Relaxed point defects in NbO2 (I41/a)

Each is one defect in a periodic cell, named by the atoms that it adds and removes. Nearby atoms may have rearranged, and its site needn't be the most stable one. Unless it was free, the lattice is the bulk crystal's, which may come from another functional.

O in place of one Nb atom (Nb31O65, charge +3), loosely relaxed in r2SCAN:
96
Lattice="-6.864 -6.864 -2.9951 -6.864 6.864 -2.9951 0 0 -11.9804" pbc="T T T"
O -12.091 1.102 -17.001
O -11.68 0.01 -16.143
O -7.381 -5.041 -15.01
O -10.651 -1.812 -14.972
O -7.138 1.722 -15.037
O -9.993 1.81 -14.962
Nb -8.724 -1.694 -14.852
O -6.682 5.277 -14.856
Nb -5.148 -1.67 -13.626
O -8.628 -0.108 -13.647
O -8.509 3.783 -13.56
Nb -5.151 4.875 -13.628
O -8.564 -3.176 -13.451
O -5.103 0.341 -13.47
O -12.001 0.372 -13.479
O -5.143 2.975 -13.426
Nb -12.021 -1.648 -13.315
Nb -8.501 1.871 -13.302
O -5.211 -3.484 -13.18
Nb -5.177 -5.14 -12.152
Nb -1.851 -1.692 -12.172
Nb -8.454 -1.602 -12.175
O -7.186 -5.181 -12.002
O -6.988 1.689 -11.989
O -3.052 1.748 -12.009
O -10.045 1.754 -12.028
O -6.519 5.117 -12.004
O -10.487 -1.558 -11.926
O -3.772 -1.635 -11.917
O -6.536 -1.512 -11.919
Nb -12.011 1.681 -11.85
Nb -4.995 1.635 -11.802
Nb -8.456 5.122 -11.85
O -8.582 -3.039 -10.635
Nb -8.52 1.611 -10.627
O -5.137 3.245 -10.594
O -5.172 -3.852 -10.479
O -1.755 -0.315 -10.461
O -11.995 0.333 -10.468
Nb -1.673 1.602 -10.461
Nb -8.638 -4.978 -10.376
Nb -5.172 -1.851 -10.356
O -8.562 -0.325 -10.388
O -5.103 0.185 -10.367
O -8.561 3.629 -10.382
O -7.109 -5.13 -9.083
O -3.616 -1.91 -9.07
Nb -5.186 1.774 -9.093
O -3.146 1.801 -9.069
O -10.66 -1.797 -8.969
O -9.979 1.711 -8.992
O -7.146 1.754 -8.974
O -6.663 -1.932 -8.945
Nb -8.729 -1.772 -8.916
O -6.688 5.297 -8.916
Nb -11.961 1.677 -8.747
Nb -5.108 -1.626 -7.636
O -8.546 -0.217 -7.608
O -1.77 -0.141 -7.627
O -12.041 0.232 -7.61
O -8.553 3.807 -7.578
Nb -5.158 5.013 -7.625
O -5.121 -3.826 -7.468
O -5.143 0.29 -7.548
Nb -8.652 1.887 -7.472
O -8.618 -3.241 -7.368
O -5.187 3.092 -7.428
Nb -8.455 -1.664 -6.168
Nb -1.843 -1.633 -6.163
O -7.16 -5.148 -6.072
O -3.317 1.717 -6.108
O -6.529 5.193 -6.063
O -6.504 -1.755 -6.039
O -10.521 -1.7 -6.01
O -3.797 -1.728 -5.964
O -7.226 1.646 -6.031
O -9.776 1.758 -5.98
Nb -5.269 1.652 -5.825
Nb -8.467 5.187 -5.847
Nb -1.783 1.647 -4.707
Nb -8.43 -4.972 -4.597
O -8.619 -3.031 -4.554
O -8.605 -0.331 -4.558
O -5.277 3.198 -4.582
O -8.506 3.625 -4.563
O -5.213 -3.809 -4.502
O -1.789 -0.277 -4.478
O -5.2 0.145 -4.498
Nb -8.65 1.619 -4.354
Nb -5.164 -1.876 -4.341
Nb -5.218 5.156 -4.322
O -3.626 -1.767 -3.08
O -6.69 -1.708 -3.054
Nb -5.086 1.667 -3.111
O -3.138 1.759 -3
O -1.764 -0.136 -1.527

O in place of one Nb atom (Nb31O65, charge -1), loosely relaxed in r2SCAN:
96
Lattice="-6.864 -6.864 -2.9951 -6.864 6.864 -2.9951 0 0 -11.9804" pbc="T T T"
O -12.146 1.064 -17.161
O -11.901 -0.017 -16.228
O -10.63 -1.749 -14.984
O -7.032 1.73 -14.956
O -10.169 1.758 -15.034
O -7.473 -5.042 -14.95
O -6.672 5.147 -14.877
Nb -8.684 -1.654 -14.789
Nb -8.62 1.89 -13.719
Nb -5.159 -1.645 -13.626
Nb -5.119 4.825 -13.645
O -5.133 0.329 -13.461
O -12.01 0.44 -13.475
O -8.547 3.803 -13.454
O -8.611 -3.204 -13.429
O -8.643 -0.109 -13.399
O -5.092 2.952 -13.447
O -5.283 -3.502 -13.346
Nb -11.993 -1.54 -13.347
Nb -5.33 -5.142 -12.315
O -7.193 1.728 -12.19
Nb -8.43 -1.664 -12.128
Nb -1.843 -1.713 -12.141
O -7.274 -5.16 -12.039
O -3.754 -1.738 -11.951
O -3.165 1.728 -12.013
O -6.459 5.096 -12.013
O -10.478 -1.598 -11.913
O -6.524 -1.607 -11.899
O -9.879 1.827 -11.911
Nb -8.415 5.15 -11.809
Nb -5.254 1.666 -11.749
O -5.176 -3.848 -10.706
O -8.604 -3.053 -10.55
O -1.706 -0.325 -10.461
O -11.967 0.385 -10.545
Nb -8.208 1.61 -10.5
Nb -1.97 1.589 -10.488
O -5.158 3.316 -10.461
O -8.542 -0.283 -10.405
O -5.048 0.097 -10.433
O -8.472 3.617 -10.386
Nb -8.578 -4.981 -10.326
Nb -5.123 -1.88 -10.279
Nb -5.26 1.693 -9.162
O -7.011 -5.043 -8.988
Nb -4.942 -4.892 -9.016
O -6.726 -1.817 -9.017
O -3.513 -1.788 -9.018
O -10.655 -1.743 -9.019
O -9.907 1.703 -9.027
Nb -11.905 1.567 -8.936
O -3.164 1.767 -8.937
O -6.671 5.294 -8.917
Nb -8.707 -1.729 -8.821
O -7.204 1.703 -8.757
Nb -5.118 -1.768 -7.681
O -1.688 -0.129 -7.576
O -12.046 0.202 -7.639
Nb -5.144 5.054 -7.632
O -8.623 -0.182 -7.499
O -5.144 0.24 -7.525
O -5.192 3.122 -7.516
O -8.567 3.839 -7.517
O -8.629 -3.256 -7.377
Nb -8.792 1.917 -7.403
O -5.139 -3.775 -7.303
Nb -8.43 -1.687 -6.139
Nb -1.823 -1.636 -6.145
O -3.271 1.738 -6.055
O -7.146 -5.147 -6.02
O -10.497 -1.712 -5.992
O -6.513 -1.739 -5.99
O -3.754 -1.713 -5.975
O -7.247 1.681 -6.027
O -6.524 5.191 -6.05
Nb -5.284 1.615 -5.916
O -9.874 1.793 -5.931
Nb -8.459 5.192 -5.814
Nb -1.716 1.62 -4.706
Nb -8.42 -4.962 -4.567
O -5.13 -3.835 -4.6
O -5.151 0.12 -4.562
O -5.194 3.178 -4.631
O -8.652 -3.034 -4.479
O -8.616 -0.339 -4.529
O -8.504 3.625 -4.545
Nb -5.138 -1.96 -4.361
O -1.742 -0.293 -4.438
Nb -8.59 1.587 -4.339
Nb -5.177 5.147 -4.327
Nb -5.032 1.64 -3.184
O -6.697 -1.682 -3.107
O -3.616 -1.735 -3.057
O -3.095 1.718 -2.972
O -1.753 -0.15 -1.47

O in place of one Nb atom (Nb31O65, charge -3), loosely relaxed in r2SCAN:
96
Lattice="-6.864 -6.864 -2.9951 -6.864 6.864 -2.9951 0 0 -11.9804" pbc="T T T"
O -11.732 0.342 -16.83
Nb -12.159 1.464 -15.431
O -10.173 1.681 -15.068
O -10.669 -1.584 -14.989
O -7.049 1.751 -14.995
O -7.439 -5.082 -14.91
Nb -8.68 -1.649 -14.826
Nb -5.208 -1.737 -13.654
Nb -8.637 1.929 -13.742
O -4.921 3.083 -13.624
Nb -5.175 5.1 -13.569
O -8.76 -3.172 -13.51
O -8.708 -0.119 -13.484
O -5.174 0.286 -13.51
O -11.942 0.516 -13.454
O -8.6 3.846 -13.477
O -5.299 -3.695 -13.412
O -7.249 1.567 -12.25
Nb -8.457 -1.639 -12.15
O -6.352 6.344 -12.212
O -3.772 -1.757 -12.097
Nb -1.857 -1.709 -12.138
O -7.283 -4.974 -12.044
O -10.647 -1.541 -12.024
O -3.185 1.737 -11.967
O -9.88 1.865 -11.951
O -6.4 4.12 -12.042
O -6.563 -1.688 -11.943
Nb -5.324 1.847 -11.801
Nb -8.183 5.22 -11.846
O -5.101 -3.819 -10.758
O -8.705 -3.002 -10.575
Nb -11.851 -1.759 -10.553
O -1.782 -0.31 -10.577
Nb -8.259 1.667 -10.55
Nb -5.43 5.332 -10.597
O -8.572 -0.289 -10.456
O -5.153 0.187 -10.528
O -11.967 0.437 -10.506
O -8.425 3.625 -10.419
Nb -8.597 -4.949 -10.295
Nb -5.032 -1.849 -10.304
Nb -1.868 1.616 -10.318
O -4.947 3.364 -10.332
Nb -5.309 1.74 -9.189
Nb -4.95 -4.806 -9.069
O -6.664 -1.783 -9.083
O -9.938 1.736 -9.07
O -7.006 -4.96 -8.962
O -10.609 -1.701 -9.007
O -3.422 -1.685 -8.963
O -3.206 1.72 -8.931
Nb -8.583 -1.686 -8.847
O -7.249 1.734 -8.783
O -6.52 5.298 -8.83
Nb -5.028 -1.734 -7.713
O -1.608 -0.026 -7.59
O -11.883 0.263 -7.624
O -8.611 -0.144 -7.498
O -5.176 0.29 -7.549
Nb -8.88 1.945 -7.487
O -5.157 3.174 -7.506
O -8.527 3.871 -7.535
O -8.609 -3.225 -7.4
O -5.064 -3.746 -7.318
Nb -11.941 -1.649 -7.266
Nb -8.402 -1.661 -6.166
Nb -1.673 -1.607 -6.231
O -3.638 -1.671 -6.055
O -7.245 1.727 -6.052
O -6.477 -1.725 -6.006
O -3.26 1.762 -5.98
O -9.891 1.867 -5.963
O -6.454 5.245 -6.016
Nb -5.263 -5.25 -5.931
O -7.213 -5.123 -5.926
O -10.448 -1.735 -5.903
Nb -5.324 1.668 -5.921
Nb -8.399 5.194 -5.871
Nb -1.703 1.635 -4.676
O -5.018 -3.766 -4.645
O -5.099 0.152 -4.6
O -5.13 3.232 -4.58
O -8.463 3.654 -4.604
O -8.61 -3.054 -4.546
O -8.557 -0.305 -4.548
O -1.678 -0.292 -4.485
Nb -8.623 -4.965 -4.362
Nb -5.074 -1.887 -4.398
Nb -8.603 1.622 -4.378
O -6.695 -1.726 -3.179
Nb -5.027 1.673 -3.162
O -3.601 -1.717 -2.983
O -3.064 1.644 -3.026
O -6.668 5.153 -3.013
O -1.689 -0.169 -1.535

O in place of one Nb atom (Nb31O65, charge -4, atomic moments summing to 0.9 μB), loosely relaxed in r2SCAN:
96
Lattice="-6.864 -6.864 -2.9951 -6.864 6.864 -2.9951 0 0 -11.9804" pbc="T T T"
O -11.727 0.349 -16.774
Nb -12.218 1.467 -15.384
O -10.184 1.707 -15.057
O -7.44 -5.061 -14.951
O -10.678 -1.574 -14.96
O -7.063 1.688 -15.016
Nb -8.693 -1.631 -14.804
O -6.705 5.199 -14.806
Nb -8.636 1.926 -13.74
O -4.939 3.091 -13.653
Nb -5.144 -1.747 -13.637
O -8.761 -3.145 -13.468
O -5.115 0.29 -13.494
O -11.921 0.518 -13.465
O -8.591 3.82 -13.491
Nb -5.171 5.11 -13.536
O -5.251 -3.678 -13.394
O -8.726 -0.119 -13.441
O -7.216 1.556 -12.256
Nb -1.813 -1.709 -12.204
O -6.369 6.332 -12.176
O -7.329 -4.976 -12.114
Nb -8.452 -1.637 -12.127
O -3.738 -1.754 -12.006
O -6.556 -1.675 -11.974
O -10.656 -1.532 -12.016
O -3.164 1.76 -12.04
O -6.382 4.113 -12.033
O -9.864 1.857 -11.934
Nb -5.278 1.842 -11.816
Nb -8.197 5.197 -11.847
O -5.139 -3.827 -10.74
O -8.719 -2.987 -10.551
Nb -8.224 1.66 -10.561
Nb -5.452 5.323 -10.574
Nb -11.83 -1.76 -10.53
O -1.809 -0.309 -10.52
O -5.14 0.178 -10.538
O -11.967 0.433 -10.536
Nb -1.963 1.599 -10.478
Nb -8.589 -4.959 -10.353
O -8.574 -0.296 -10.429
O -8.406 3.6 -10.393
Nb -5.035 -1.85 -10.309
O -4.911 3.371 -10.343
Nb -5.263 1.736 -9.197
Nb -4.944 -4.822 -9.055
O -6.669 -1.785 -9.057
O -7.003 -4.962 -9.017
O -10.637 -1.691 -8.956
O -3.43 -1.726 -8.962
O -9.897 1.714 -9.04
Nb -11.947 1.622 -8.942
O -3.175 1.728 -8.943
Nb -8.587 -1.692 -8.828
O -7.203 1.689 -8.794
O -6.511 5.3 -8.83
Nb -5.035 -1.716 -7.703
O -1.618 -0.046 -7.594
O -12.031 0.267 -7.599
O -8.505 3.861 -7.555
O -8.623 -0.167 -7.48
O -5.146 0.295 -7.542
O -5.164 3.167 -7.527
O -8.624 -3.231 -7.405
Nb -8.792 1.945 -7.441
O -5.068 -3.722 -7.337
Nb -12.069 -1.63 -7.285
Nb -1.673 -1.614 -6.224
Nb -8.437 -1.684 -6.137
O -6.461 5.237 -6.076
O -7.165 -5.102 -6.01
O -10.516 -1.722 -5.987
O -6.513 -1.724 -6.014
O -3.64 -1.685 -6.041
O -7.246 1.707 -6.042
O -3.261 1.798 -6.031
O -9.895 1.869 -5.98
Nb -5.29 1.682 -5.9
Nb -8.41 5.202 -5.863
O -5.101 -3.751 -4.652
Nb -1.692 1.636 -4.73
O -5.123 0.142 -4.615
O -5.215 3.238 -4.557
O -8.458 3.628 -4.589
Nb -8.454 -4.952 -4.549
O -8.676 -3.02 -4.476
O -8.592 -0.326 -4.54
O -1.672 -0.277 -4.487
Nb -5.096 -1.872 -4.378
Nb -8.631 1.608 -4.367
Nb -5.027 1.669 -3.158
O -6.692 -1.699 -3.095
O -3.57 -1.744 -3.048
O -3.046 1.669 -3.039
O -1.732 -0.138 -1.508
